Relaxed structures from a DFT study of an adlayer of atomic N on Hf/N-terminated HfN(100)

They can include metastable forms and reference structures, such as a clean host or a free molecule. Learned potentials proposed many of the starting structures, and made any amorphous part.

A slab (Hf40N41), relaxed in rev-vdW-DF2 with the first 40 atoms held:
81
Lattice="10.1277 0 0 0 10.1277 0 0 0 22.5" pbc="T T F"
N 0.01 0 6
Hf 5.074 0 6
N 3.048 1.013 6
Hf 8.112 1.013 6
Hf 1.023 2.026 6
N 6.087 2.026 6
Hf 4.061 3.038 6
N 9.125 3.038 6
N 2.035 4.051 6
Hf 7.099 4.051 6
Hf 0.01 5.064 6
N 5.074 5.064 6
Hf 3.048 6.077 6
N 8.112 6.077 6
N 1.023 7.089 6
Hf 6.087 7.089 6
N 4.061 8.102 6
Hf 9.125 8.102 6
Hf 2.035 9.115 6
N 7.099 9.115 6
Hf 0.01 0 8.265
N 5.074 0 8.265
Hf 3.048 1.013 8.265
N 8.112 1.013 8.265
N 1.023 2.026 8.265
Hf 6.087 2.026 8.265
N 4.061 3.038 8.265
Hf 9.125 3.038 8.265
Hf 2.035 4.051 8.265
N 7.099 4.051 8.265
N 0.01 5.064 8.265
Hf 5.074 5.064 8.265
N 3.048 6.077 8.265
Hf 8.112 6.077 8.265
Hf 1.023 7.089 8.265
N 6.087 7.089 8.265
Hf 4.061 8.102 8.265
N 9.125 8.102 8.265
N 2.035 9.115 8.265
Hf 7.099 9.115 8.265
Hf 5.1 0.002 10.527
Hf 8.134 1.051 10.537
Hf 1.008 2.076 10.517
Hf 4.036 3.057 10.543
Hf 7.124 4.032 10.543
Hf 0.025 5.013 10.518
Hf 3.027 6.038 10.537
Hf 6.06 7.087 10.527
N 4.044 8.095 10.548
Hf 9.113 8.104 10.499
Hf 2.048 9.113 10.499
N 7.116 9.122 10.548
N 3.059 1.01 10.556
N 6.082 2.027 10.582
N 9.124 3.042 10.613
N 2.036 4.048 10.614
N 5.078 5.063 10.582
N 8.101 6.079 10.556
N 1.019 7.091 10.553
N 0.013 10.126 10.553
N 1.087 1.851 12.647
N 10.073 5.239 12.647
Hf 3.074 0.98 12.694
Hf 6.114 2.017 12.732
Hf 5.047 5.073 12.732
Hf 8.087 6.109 12.693
Hf 1.019 7.109 12.687
Hf 4.077 8.111 12.698
Hf 7.083 9.106 12.698
Hf 0.014 10.108 12.687
N 9.121 8.104 12.828
N 2.039 9.113 12.828
N 5.091 0.008 12.862
N 8.14 1.022 12.852
N 4.054 3.031 12.857
N 7.106 4.059 12.857
N 3.02 6.067 12.852
N 6.069 7.081 12.862
Hf 9.258 3.086 13.074
Hf 1.902 4.003 13.074
N 0.517 3.545 14.442

A slab (Hf40N41), relaxed in rev-vdW-DF2 with the first 40 atoms held:
81
Lattice="10.1277 0 0 0 10.1277 0 0 0 22.5" pbc="T T F"
N 0.01 0 6
Hf 5.074 0 6
N 3.048 1.013 6
Hf 8.112 1.013 6
Hf 1.023 2.026 6
N 6.087 2.026 6
Hf 4.061 3.038 6
N 9.125 3.038 6
N 2.035 4.051 6
Hf 7.099 4.051 6
Hf 0.01 5.064 6
N 5.074 5.064 6
Hf 3.048 6.077 6
N 8.112 6.077 6
N 1.023 7.089 6
Hf 6.087 7.089 6
N 4.061 8.102 6
Hf 9.125 8.102 6
Hf 2.035 9.115 6
N 7.099 9.115 6
Hf 0.01 0 8.265
N 5.074 0 8.265
Hf 3.048 1.013 8.265
N 8.112 1.013 8.265
N 1.023 2.026 8.265
Hf 6.087 2.026 8.265
N 4.061 3.038 8.265
Hf 9.125 3.038 8.265
Hf 2.035 4.051 8.265
N 7.099 4.051 8.265
N 0.01 5.064 8.265
Hf 5.074 5.064 8.265
N 3.048 6.077 8.265
Hf 8.112 6.077 8.265
Hf 1.023 7.089 8.265
N 6.087 7.089 8.265
Hf 4.061 8.102 8.265
N 9.125 8.102 8.265
N 2.035 9.115 8.265
Hf 7.099 9.115 8.265
N 3.043 1.014 10.544
Hf 8.124 1.002 10.522
Hf 1.019 2.021 10.533
N 6.096 2.024 10.544
Hf 4.061 3.035 10.537
Hf 7.107 4.047 10.517
Hf 0.018 5.072 10.524
N 5.078 5.065 10.548
Hf 3.041 6.088 10.531
Hf 6.079 7.1 10.524
N 4.05 8.101 10.545
Hf 9.146 8.106 10.519
Hf 2.013 9.109 10.542
N 7.107 9.116 10.548
Hf 5.065 10.125 10.531
N 0.009 0.01 10.579
N 9.121 3.041 10.563
N 2.041 4.051 10.561
N 8.107 6.078 10.555
N 1.023 7.079 10.579
Hf 3.118 1.075 12.698
Hf 6.095 2.035 12.701
Hf 9.125 3.045 12.713
Hf 2.048 4.056 12.712
Hf 5.079 5.045 12.705
Hf 8.089 6.072 12.7
Hf 4.138 8.095 12.696
Hf 7.093 9.12 12.693
N 8.136 1.008 12.836
N 1.031 2.019 12.836
N 0.02 5.076 12.843
N 3.047 6.098 12.833
Hf 0.998 7.108 12.808
N 9.031 8.07 12.765
N 2.16 9.159 12.825
Hf 0.011 10.101 12.809
N 5.092 0.009 12.862
N 4.071 3.062 12.884
N 7.112 4.045 12.85
N 6.101 7.081 12.855
N 1.269 8.86 13.994

A slab (Hf40N44), relaxed in rev-vdW-DF2 with the first 40 atoms held:
84
Lattice="10.1277 0 0 0 10.1277 0 0 0 22.5" pbc="T T F"
N 0.01 0 6
Hf 5.074 0 6
N 3.048 1.013 6
Hf 8.112 1.013 6
Hf 1.023 2.026 6
N 6.087 2.026 6
Hf 4.061 3.038 6
N 9.125 3.038 6
N 2.035 4.051 6
Hf 7.099 4.051 6
Hf 0.01 5.064 6
N 5.074 5.064 6
Hf 3.048 6.077 6
N 8.112 6.077 6
N 1.023 7.089 6
Hf 6.087 7.089 6
N 4.061 8.102 6
Hf 9.125 8.102 6
Hf 2.035 9.115 6
N 7.099 9.115 6
Hf 0.01 0 8.265
N 5.074 0 8.265
Hf 3.048 1.013 8.265
N 8.112 1.013 8.265
N 1.023 2.026 8.265
Hf 6.087 2.026 8.265
N 4.061 3.038 8.265
Hf 9.125 3.038 8.265
Hf 2.035 4.051 8.265
N 7.099 4.051 8.265
N 0.01 5.064 8.265
Hf 5.074 5.064 8.265
N 3.048 6.077 8.265
Hf 8.112 6.077 8.265
Hf 1.023 7.089 8.265
N 6.087 7.089 8.265
Hf 4.061 8.102 8.265
N 9.125 8.102 8.265
N 2.035 9.115 8.265
Hf 7.099 9.115 8.265
Hf 5.176 0.033 10.501
Hf 0.995 2.045 10.531
N 6.097 2.021 10.528
Hf 3.007 6.025 10.526
Hf 6.081 7.1 10.51
Hf 9.103 8.157 10.53
Hf 1.989 9.072 10.468
N 7.101 9.119 10.526
N 3.071 1.006 10.562
Hf 8.115 1.001 10.617
N 9.123 3.044 10.639
Hf 4.089 3.072 10.558
N 2.026 4.044 10.648
Hf 7.072 3.977 10.602
Hf 0.027 5.081 10.556
N 5.07 5.066 10.624
N 8.081 6.075 10.603
N 1.016 7.094 10.58
N 4.058 8.088 10.567
N 0.025 10.124 10.573
N 1.122 1.841 12.641
N 9.025 8.058 12.623
N 2.164 9.12 12.595
N 4.971 10.016 12.648
Hf 3.085 1.007 12.655
N 3.984 2.962 12.749
N 10.055 5.274 12.662
Hf 8.08 6.191 12.716
Hf 4.063 8.095 12.657
N 8.332 0.992 12.759
N 7.183 4.058 12.786
N 6.02 7.087 12.805
N 2.982 6.113 12.874
Hf 9.204 3.049 13.053
Hf 1.86 4.006 13.14
Hf 4.973 5.155 13.097
Hf 0.09 9.983 13.087
Hf 0.971 7.226 13.161
Hf 6.891 9.767 13.537
Hf 5.87 2.623 13.968
N 0.454 3.516 14.426
N 0.508 8.633 14.488
N 5.235 4.278 14.815
N 6.385 0.89 14.879

A slab (Hf40N44), relaxed in rev-vdW-DF2 with the first 40 atoms held:
84
Lattice="10.1277 0 0 0 10.1277 0 0 0 22.5" pbc="T T F"
N 0.01 0 6
Hf 5.074 0 6
N 3.048 1.013 6
Hf 8.112 1.013 6
Hf 1.023 2.026 6
N 6.087 2.026 6
Hf 4.061 3.038 6
N 9.125 3.038 6
N 2.035 4.051 6
Hf 7.099 4.051 6
Hf 0.01 5.064 6
N 5.074 5.064 6
Hf 3.048 6.077 6
N 8.112 6.077 6
N 1.023 7.089 6
Hf 6.087 7.089 6
N 4.061 8.102 6
Hf 9.125 8.102 6
Hf 2.035 9.115 6
N 7.099 9.115 6
Hf 0.01 0 8.265
N 5.074 0 8.265
Hf 3.048 1.013 8.265
N 8.112 1.013 8.265
N 1.023 2.026 8.265
Hf 6.087 2.026 8.265
N 4.061 3.038 8.265
Hf 9.125 3.038 8.265
Hf 2.035 4.051 8.265
N 7.099 4.051 8.265
N 0.01 5.064 8.265
Hf 5.074 5.064 8.265
N 3.048 6.077 8.265
Hf 8.112 6.077 8.265
Hf 1.023 7.089 8.265
N 6.087 7.089 8.265
Hf 4.061 8.102 8.265
N 9.125 8.102 8.265
N 2.035 9.115 8.265
Hf 7.099 9.115 8.265
N 3.057 1.01 10.542
Hf 8.099 1.065 10.498
Hf 7.091 4.03 10.518
Hf 0.002 4.996 10.501
Hf 3.047 6.092 10.531
Hf 6.035 7.116 10.475
N 4.065 8.11 10.504
Hf 9.138 8.076 10.459
Hf 2.14 9.137 10.523
Hf 5.039 0.015 10.571
Hf 1.071 2.036 10.563
N 6.083 2.027 10.621
Hf 4.039 2.99 10.593
N 9.13 3.035 10.631
N 2.034 4.048 10.633
N 5.042 5.064 10.633
N 8.124 6.076 10.598
N 1.019 7.072 10.587
N 7.125 9.116 10.583
N 0.033 10.111 10.587
N 6.082 7.115 12.477
N 8.186 0.815 12.625
N 7.007 4.25 12.638
Hf 1.013 7.085 12.681
N 1.949 8.992 12.696
Hf 0.051 10.111 12.681
N 5.268 10.119 12.744
N 0.947 1.94 12.765
N 4.175 3.115 12.79
Hf 5.024 5.169 12.823
N 2.997 6.07 12.806
Hf 8.079 6.085 12.789
N 9.151 8.084 12.772
Hf 7.144 9.07 12.755
N 10.049 5.075 12.857
Hf 6.205 2.068 13.043
Hf 8.961 2.985 13.095
Hf 1.914 4.153 13.09
Hf 3.899 8.796 13.657
N 6.186 7.155 13.878
Hf 2.862 1.652 13.96
N 7.575 2.514 14.422
N 2.226 3.294 14.815
N 3.376 10.081 14.941

A slab (Hf40N44), relaxed in rev-vdW-DF2 with the first 40 atoms held:
84
Lattice="10.1277 0 0 0 10.1277 0 0 0 22.5" pbc="T T F"
N 0.01 0 6
Hf 5.074 0 6
N 3.048 1.013 6
Hf 8.112 1.013 6
Hf 1.023 2.026 6
N 6.087 2.026 6
Hf 4.061 3.038 6
N 9.125 3.038 6
N 2.035 4.051 6
Hf 7.099 4.051 6
Hf 0.01 5.064 6
N 5.074 5.064 6
Hf 3.048 6.077 6
N 8.112 6.077 6
N 1.023 7.089 6
Hf 6.087 7.089 6
N 4.061 8.102 6
Hf 9.125 8.102 6
Hf 2.035 9.115 6
N 7.099 9.115 6
Hf 0.01 0 8.265
N 5.074 0 8.265
Hf 3.048 1.013 8.265
N 8.112 1.013 8.265
N 1.023 2.026 8.265
Hf 6.087 2.026 8.265
N 4.061 3.038 8.265
Hf 9.125 3.038 8.265
Hf 2.035 4.051 8.265
N 7.099 4.051 8.265
N 0.01 5.064 8.265
Hf 5.074 5.064 8.265
N 3.048 6.077 8.265
Hf 8.112 6.077 8.265
Hf 1.023 7.089 8.265
N 6.087 7.089 8.265
Hf 4.061 8.102 8.265
N 9.125 8.102 8.265
N 2.035 9.115 8.265
Hf 7.099 9.115 8.265
Hf 5.128 0 10.521
N 3.048 1.013 10.542
Hf 0.968 2.025 10.521
Hf 4.061 3.093 10.52
Hf 7.1 3.996 10.521
Hf 0.065 5.064 10.52
N 8.112 6.076 10.542
Hf 6.033 7.089 10.521
Hf 9.125 8.156 10.52
Hf 2.035 9.061 10.521
Hf 8.113 1.012 10.582
N 6.09 2.032 10.618
N 9.131 3.036 10.617
N 2.029 4.053 10.617
N 5.072 5.058 10.618
Hf 3.049 6.077 10.581
N 1.025 7.095 10.617
N 4.067 8.1 10.618
N 7.093 9.118 10.619
N 0.007 10.122 10.618
N 5.037 0.174 12.635
Hf 3.049 1.013 12.642
N 1.058 1.854 12.635
N 3.888 3.003 12.634
N 7.272 4.086 12.635
N 10.103 5.235 12.635
Hf 8.113 6.076 12.642
N 6.123 6.916 12.635
N 8.954 8.066 12.635
N 2.207 9.15 12.634
N 8.112 1.012 12.952
N 3.048 6.077 12.952
Hf 6.071 2.167 13.116
Hf 9.267 3.054 13.118
Hf 1.894 4.035 13.118
Hf 5.09 4.924 13.115
Hf 1.007 7.231 13.116
Hf 4.201 8.118 13.113
Hf 6.959 9.099 13.114
Hf 0.026 9.987 13.116
N 0.517 3.544 14.459
N 5.58 3.546 14.457
N 0.515 8.608 14.457
N 5.58 8.609 14.454

A slab (Hf40N46), relaxed in rev-vdW-DF2 with the first 40 atoms held:
86
Lattice="10.1277 0 0 0 10.1277 0 0 0 22.5" pbc="T T F"
N 0.01 0 6
Hf 5.074 0 6
N 3.048 1.013 6
Hf 8.112 1.013 6
Hf 1.023 2.026 6
N 6.087 2.026 6
Hf 4.061 3.038 6
N 9.125 3.038 6
N 2.035 4.051 6
Hf 7.099 4.051 6
Hf 0.01 5.064 6
N 5.074 5.064 6
Hf 3.048 6.077 6
N 8.112 6.077 6
N 1.023 7.089 6
Hf 6.087 7.089 6
N 4.061 8.102 6
Hf 9.125 8.102 6
Hf 2.035 9.115 6
N 7.099 9.115 6
Hf 0.01 0 8.265
N 5.074 0 8.265
Hf 3.048 1.013 8.265
N 8.112 1.013 8.265
N 1.023 2.026 8.265
Hf 6.087 2.026 8.265
N 4.061 3.038 8.265
Hf 9.125 3.038 8.265
Hf 2.035 4.051 8.265
N 7.099 4.051 8.265
N 0.01 5.064 8.265
Hf 5.074 5.064 8.265
N 3.048 6.077 8.265
Hf 8.112 6.077 8.265
Hf 1.023 7.089 8.265
N 6.087 7.089 8.265
Hf 4.061 8.102 8.265
N 9.125 8.102 8.265
N 2.035 9.115 8.265
Hf 7.099 9.115 8.265
Hf 8.101 1.059 10.492
N 2.042 4.04 10.507
Hf 7.122 4.019 10.474
Hf 0.019 5.029 10.541
Hf 3.007 6.057 10.511
Hf 6.043 7.129 10.484
Hf 9.154 8.114 10.457
N 0.037 0.021 10.623
Hf 5.033 0.029 10.584
N 3.04 1.022 10.559
N 6.088 2.026 10.606
Hf 1.051 2.08 10.645
Hf 4.037 2.997 10.558
N 9.128 3.034 10.562
N 5.077 5.078 10.582
N 8.088 6.1 10.584
N 4.058 8.108 10.634
Hf 2.094 9.138 10.586
N 7.089 9.114 10.632
N 1.024 7.091 10.653
N 8.143 0.928 12.61
N 7.084 4.184 12.631
N 10.076 5.066 12.553
N 2.927 6.091 12.634
N 9.174 8.019 12.565
N 4.234 3.108 12.677
Hf 5.068 5.051 12.741
N 5.199 0.004 12.829
Hf 10.123 0.029 12.811
Hf 8.08 6.06 12.804
N 6.141 7.083 12.8
N 1.905 9.029 12.771
Hf 7.15 9.132 12.818
N 0.85 2.026 12.873
Hf 0.96 6.993 12.993
Hf 6.192 2.051 13.124
Hf 8.947 3.073 13.343
Hf 4.106 7.873 13.263
Hf 2.466 3.387 13.782
Hf 3.264 0.371 13.934
N 9.818 5.25 13.947
N 3.371 5.605 13.944
N 9.02 8.551 13.915
N 7.494 2.498 14.543
N 3.744 8.864 14.88
N 3.008 2.055 15.003

A slab (Hf40N46), relaxed in rev-vdW-DF2 with the first 40 atoms held:
86
Lattice="10.1277 0 0 0 10.1277 0 0 0 22.5" pbc="T T F"
N 0.01 0 6
Hf 5.074 0 6
N 3.048 1.013 6
Hf 8.112 1.013 6
Hf 1.023 2.026 6
N 6.087 2.026 6
Hf 4.061 3.038 6
N 9.125 3.038 6
N 2.035 4.051 6
Hf 7.099 4.051 6
Hf 0.01 5.064 6
N 5.074 5.064 6
Hf 3.048 6.077 6
N 8.112 6.077 6
N 1.023 7.089 6
Hf 6.087 7.089 6
N 4.061 8.102 6
Hf 9.125 8.102 6
Hf 2.035 9.115 6
N 7.099 9.115 6
Hf 0.01 0 8.265
N 5.074 0 8.265
Hf 3.048 1.013 8.265
N 8.112 1.013 8.265
N 1.023 2.026 8.265
Hf 6.087 2.026 8.265
N 4.061 3.038 8.265
Hf 9.125 3.038 8.265
Hf 2.035 4.051 8.265
N 7.099 4.051 8.265
N 0.01 5.064 8.265
Hf 5.074 5.064 8.265
N 3.048 6.077 8.265
Hf 8.112 6.077 8.265
Hf 1.023 7.089 8.265
N 6.087 7.089 8.265
Hf 4.061 8.102 8.265
N 9.125 8.102 8.265
N 2.035 9.115 8.265
Hf 7.099 9.115 8.265
Hf 8.143 1.021 10.531
Hf 0.966 2.01 10.539
Hf 4.081 3.053 10.457
Hf 3.036 6.163 10.512
Hf 6.075 7.073 10.505
N 4.043 8.114 10.456
Hf 5.057 10.084 10.468
N 3.053 1.009 10.598
N 6.102 2.038 10.629
N 9.131 3.041 10.553
N 2.045 4.054 10.612
Hf 7.181 4.059 10.555
N 5.085 5.058 10.602
Hf 10.12 5.068 10.606
N 8.124 6.082 10.611
Hf 9.136 8.098 10.605
Hf 2.003 9.108 10.563
N 7.094 9.085 10.634
N 10.123 10.123 10.614
N 1.011 7.105 10.661
N 5.08 0.005 12.484
N 4.124 2.983 12.543
N 5.923 7.13 12.557
N 7.895 0.852 12.656
N 1.232 2.034 12.698
N 3.1 6.102 12.664
N 2.138 9.191 12.73
Hf 3.084 0.928 12.813
Hf 2.114 4.042 12.787
N 7.064 4.01 12.788
N 0.239 5.053 12.767
Hf 5.032 5.071 12.836
Hf 6.098 1.997 12.898
N 9.004 8.106 12.946
Hf 6.987 9.069 12.866
Hf 1.025 7.151 13.173
Hf 9.92 0.478 13.355
Hf 7.914 6.125 13.452
Hf 9.072 3.506 13.839
Hf 3.762 7.943 13.804
N 5.009 0.106 13.909
N 3.979 3.436 13.921
N 5.914 6.916 14.015
N 9.478 1.721 14.729
N 2.171 7.452 14.765
N 8.579 5.057 14.912

A slab (Hf40N46), relaxed in rev-vdW-DF2 with the first 40 atoms held:
86
Lattice="10.1277 0 0 0 10.1277 0 0 0 22.5" pbc="T T F"
N 0.01 0 6
Hf 5.074 0 6
N 3.048 1.013 6
Hf 8.112 1.013 6
Hf 1.023 2.026 6
N 6.087 2.026 6
Hf 4.061 3.038 6
N 9.125 3.038 6
N 2.035 4.051 6
Hf 7.099 4.051 6
Hf 0.01 5.064 6
N 5.074 5.064 6
Hf 3.048 6.077 6
N 8.112 6.077 6
N 1.023 7.089 6
Hf 6.087 7.089 6
N 4.061 8.102 6
Hf 9.125 8.102 6
Hf 2.035 9.115 6
N 7.099 9.115 6
Hf 0.01 0 8.265
N 5.074 0 8.265
Hf 3.048 1.013 8.265
N 8.112 1.013 8.265
N 1.023 2.026 8.265
Hf 6.087 2.026 8.265
N 4.061 3.038 8.265
Hf 9.125 3.038 8.265
Hf 2.035 4.051 8.265
N 7.099 4.051 8.265
N 0.01 5.064 8.265
Hf 5.074 5.064 8.265
N 3.048 6.077 8.265
Hf 8.112 6.077 8.265
Hf 1.023 7.089 8.265
N 6.087 7.089 8.265
Hf 4.061 8.102 8.265
N 9.125 8.102 8.265
N 2.035 9.115 8.265
Hf 7.099 9.115 8.265
N 3.035 1.014 10.463
Hf 8.134 1.017 10.549
Hf 1.008 2.004 10.549
Hf 4.048 2.988 10.493
Hf 7.128 4.051 10.541
Hf 10.106 5.102 10.547
Hf 3.037 6.148 10.502
N 1.04 7.117 10.546
Hf 6.105 7.081 10.547
Hf 9.16 8.096 10.546
Hf 5.038 10.095 10.506
N 0.007 0.018 10.611
N 6.09 1.994 10.645
N 9.122 3.035 10.648
N 2.029 4.061 10.578
N 5.076 5.068 10.62
N 8.107 6.074 10.618
N 4.064 8.095 10.583
Hf 2.038 9.15 10.572
N 7.118 9.11 10.664
N 4.035 2.959 12.531
N 5.162 10.055 12.531
N 3.101 5.987 12.629
N 9.137 8.154 12.587
N 1.026 2.137 12.716
N 6.903 3.927 12.664
Hf 2.043 4.081 12.748
N 0.192 5.174 12.683
N 2.051 9.243 12.673
Hf 5.049 5.031 12.812
N 8.05 1.01 12.909
Hf 5.997 1.932 12.906
N 6.087 7.037 12.878
Hf 7.104 9.047 12.912
Hf 9.044 3.157 13.134
Hf 0.007 0.053 13.26
Hf 8.273 5.979 13.327
Hf 3.955 8.139 13.297
Hf 1.204 7.22 13.374
Hf 2.66 1.034 13.846
N 3.854 3.237 13.929
N 4.969 0.009 13.953
N 9.137 7.985 14.027
N 8.627 4.472 14.54
N 2.653 7.548 14.639
N 1.109 0.564 14.836

A slab (Hf40N48), relaxed in rev-vdW-DF2 with the first 40 atoms held:
88
Lattice="10.1277 0 0 0 10.1277 0 0 0 22.5" pbc="T T F"
N 0.01 0 6
Hf 5.074 0 6
N 3.048 1.013 6
Hf 8.112 1.013 6
Hf 1.023 2.026 6
N 6.087 2.026 6
Hf 4.061 3.038 6
N 9.125 3.038 6
N 2.035 4.051 6
Hf 7.099 4.051 6
Hf 0.01 5.064 6
N 5.074 5.064 6
Hf 3.048 6.077 6
N 8.112 6.077 6
N 1.023 7.089 6
Hf 6.087 7.089 6
N 4.061 8.102 6
Hf 9.125 8.102 6
Hf 2.035 9.115 6
N 7.099 9.115 6
Hf 0.01 0 8.265
N 5.074 0 8.265
Hf 3.048 1.013 8.265
N 8.112 1.013 8.265
N 1.023 2.026 8.265
Hf 6.087 2.026 8.265
N 4.061 3.038 8.265
Hf 9.125 3.038 8.265
Hf 2.035 4.051 8.265
N 7.099 4.051 8.265
N 0.01 5.064 8.265
Hf 5.074 5.064 8.265
N 3.048 6.077 8.265
Hf 8.112 6.077 8.265
Hf 1.023 7.089 8.265
N 6.087 7.089 8.265
Hf 4.061 8.102 8.265
N 9.125 8.102 8.265
N 2.035 9.115 8.265
Hf 7.099 9.115 8.265
N 3.039 1.011 10.479
Hf 8.077 1.057 10.507
N 6.092 2.026 10.514
Hf 4.073 2.962 10.534
N 9.124 3.033 10.505
Hf 3.058 6.059 10.508
N 8.112 6.061 10.496
Hf 6.13 7.057 10.484
Hf 9.107 8.055 10.522
Hf 2.06 9.159 10.459
N 0.004 0.008 10.63
Hf 5.075 0.048 10.564
Hf 1.003 2.039 10.594
Hf 7.139 4.013 10.63
Hf 10.097 5.051 10.562
N 1.021 7.104 10.613
N 4.067 8.117 10.619
N 7.106 9.101 10.644
N 2.044 4.04 10.69
N 5.082 5.037 10.681
N 2.041 9.239 12.549
N 8.165 0.864 12.595
N 6.001 7.225 12.583
N 3.826 2.549 12.701
N 7.113 4.123 12.745
N 10.096 5.103 12.684
N 3.092 6.164 12.681
N 5.12 10.015 12.746
N 0.887 2.176 12.817
N 9.163 8.146 12.812
Hf 3.989 8.158 12.825
Hf 5.278 5.159 12.924
Hf 1.023 7.144 12.851
Hf 7.118 9.08 12.888
Hf 0.007 10.069 12.86
Hf 2.106 4.192 12.951
Hf 8.878 2.661 13.814
N 4.016 3.647 13.761
Hf 2.699 0.892 13.934
Hf 5.468 1.765 13.885
Hf 8.319 5.567 13.911
N 7.603 0.908 13.984
N 0.616 5.414 14
N 6.329 6.76 13.953
N 2.109 8.846 13.975
N 0.622 1.54 14.191
N 8.443 4.058 15.1
N 4.19 1.117 15.159

A slab (Hf40N48), relaxed in rev-vdW-DF2 with the first 40 atoms held:
88
Lattice="10.1277 0 0 0 10.1277 0 0 0 22.5" pbc="T T F"
N 0.01 0 6
Hf 5.074 0 6
N 3.048 1.013 6
Hf 8.112 1.013 6
Hf 1.023 2.026 6
N 6.087 2.026 6
Hf 4.061 3.038 6
N 9.125 3.038 6
N 2.035 4.051 6
Hf 7.099 4.051 6
Hf 0.01 5.064 6
N 5.074 5.064 6
Hf 3.048 6.077 6
N 8.112 6.077 6
N 1.023 7.089 6
Hf 6.087 7.089 6
N 4.061 8.102 6
Hf 9.125 8.102 6
Hf 2.035 9.115 6
N 7.099 9.115 6
Hf 0.01 0 8.265
N 5.074 0 8.265
Hf 3.048 1.013 8.265
N 8.112 1.013 8.265
N 1.023 2.026 8.265
Hf 6.087 2.026 8.265
N 4.061 3.038 8.265
Hf 9.125 3.038 8.265
Hf 2.035 4.051 8.265
N 7.099 4.051 8.265
N 0.01 5.064 8.265
Hf 5.074 5.064 8.265
N 3.048 6.077 8.265
Hf 8.112 6.077 8.265
Hf 1.023 7.089 8.265
N 6.087 7.089 8.265
Hf 4.061 8.102 8.265
N 9.125 8.102 8.265
N 2.035 9.115 8.265
Hf 7.099 9.115 8.265
N 3.041 0.989 10.426
Hf 5.06 0.055 10.544
Hf 8.078 1.059 10.512
Hf 1.039 2.031 10.511
Hf 7.063 4.038 10.531
N 5.075 5.067 10.451
Hf 10.118 5.068 10.549
Hf 3.068 6.072 10.526
Hf 6.101 7.024 10.511
Hf 9.145 8.072 10.48
Hf 2.047 9.158 10.511
N 0.021 0.005 10.579
N 6.057 2.044 10.568
N 8.121 6.069 10.617
N 4.077 8.113 10.61
N 7.105 9.092 10.615
Hf 4.092 3.024 10.704
N 9.112 3.06 10.666
N 2.035 4.04 10.674
N 1.024 7.093 10.652
N 8.122 1.007 12.549
N 2.969 6.1 12.573
N 0.792 1.993 12.74
N 3.505 2.318 12.651
N 7.151 4.197 12.679
N 6.058 7.107 12.695
N 9.172 8.081 12.717
N 2.119 9.21 12.702
N 5.219 9.931 12.741
N 0.065 5.113 12.831
Hf 4.151 8.058 12.788
Hf 7.161 9.124 12.805
Hf 10.056 10.039 12.787
Hf 2.047 4.032 12.874
N 4.205 3.618 12.951
Hf 8.242 6.163 13.05
Hf 1.124 7.185 12.996
Hf 8.959 2.973 13.166
Hf 5.343 1.772 13.659
N 8.288 0.61 13.923
N 6.942 3.3 13.855
N 3.137 6.485 13.948
Hf 5.72 5.232 13.968
N 0.953 2.591 14.12
N 1.483 9.196 14.079
Hf 2.479 1.045 14.158
N 7.308 5.977 14.785
N 4.138 1.377 15.133

A slab (Hf40N48), relaxed in rev-vdW-DF2 with the first 40 atoms held:
88
Lattice="10.1277 0 0 0 10.1277 0 0 0 22.5" pbc="T T F"
N 0.01 0 6
Hf 5.074 0 6
N 3.048 1.013 6
Hf 8.112 1.013 6
Hf 1.023 2.026 6
N 6.087 2.026 6
Hf 4.061 3.038 6
N 9.125 3.038 6
N 2.035 4.051 6
Hf 7.099 4.051 6
Hf 0.01 5.064 6
N 5.074 5.064 6
Hf 3.048 6.077 6
N 8.112 6.077 6
N 1.023 7.089 6
Hf 6.087 7.089 6
N 4.061 8.102 6
Hf 9.125 8.102 6
Hf 2.035 9.115 6
N 7.099 9.115 6
Hf 0.01 0 8.265
N 5.074 0 8.265
Hf 3.048 1.013 8.265
N 8.112 1.013 8.265
N 1.023 2.026 8.265
Hf 6.087 2.026 8.265
N 4.061 3.038 8.265
Hf 9.125 3.038 8.265
Hf 2.035 4.051 8.265
N 7.099 4.051 8.265
N 0.01 5.064 8.265
Hf 5.074 5.064 8.265
N 3.048 6.077 8.265
Hf 8.112 6.077 8.265
Hf 1.023 7.089 8.265
N 6.087 7.089 8.265
Hf 4.061 8.102 8.265
N 9.125 8.102 8.265
N 2.035 9.115 8.265
Hf 7.099 9.115 8.265
N 3.038 1.007 10.472
Hf 8.076 1.058 10.507
N 6.092 2.026 10.518
Hf 4.071 2.954 10.54
N 9.123 3.034 10.507
Hf 3.059 6.061 10.51
N 8.113 6.063 10.492
Hf 6.13 7.06 10.483
Hf 9.108 8.056 10.522
Hf 2.061 9.159 10.46
N 0.003 0.009 10.63
Hf 5.077 0.044 10.564
Hf 0.999 2.038 10.591
Hf 7.138 4.016 10.631
Hf 10.096 5.052 10.561
N 1.022 7.104 10.612
N 4.066 8.118 10.618
N 7.109 9.101 10.641
N 2.045 4.037 10.689
N 5.08 5.035 10.685
N 8.166 0.861 12.599
N 6.008 7.226 12.571
N 2.052 9.241 12.551
N 3.795 2.499 12.692
N 7.117 4.143 12.742
N 10.095 5.106 12.682
N 3.098 6.167 12.686
N 5.132 10.003 12.741
N 0.869 2.182 12.826
Hf 1.028 7.144 12.85
N 9.165 8.143 12.812
Hf 3.993 8.159 12.832
Hf 2.103 4.189 12.938
Hf 5.279 5.169 12.922
Hf 7.121 9.077 12.893
Hf 0.009 10.066 12.859
N 4.026 3.626 13.705
Hf 8.868 2.666 13.813
Hf 5.453 1.75 13.874
Hf 8.322 5.579 13.909
Hf 2.675 0.89 13.958
N 7.589 0.916 13.984
N 0.621 5.412 13.994
N 6.318 6.795 13.95
N 2.094 8.848 13.976
N 0.602 1.539 14.201
N 8.444 4.072 15.097
N 4.184 1.113 15.163
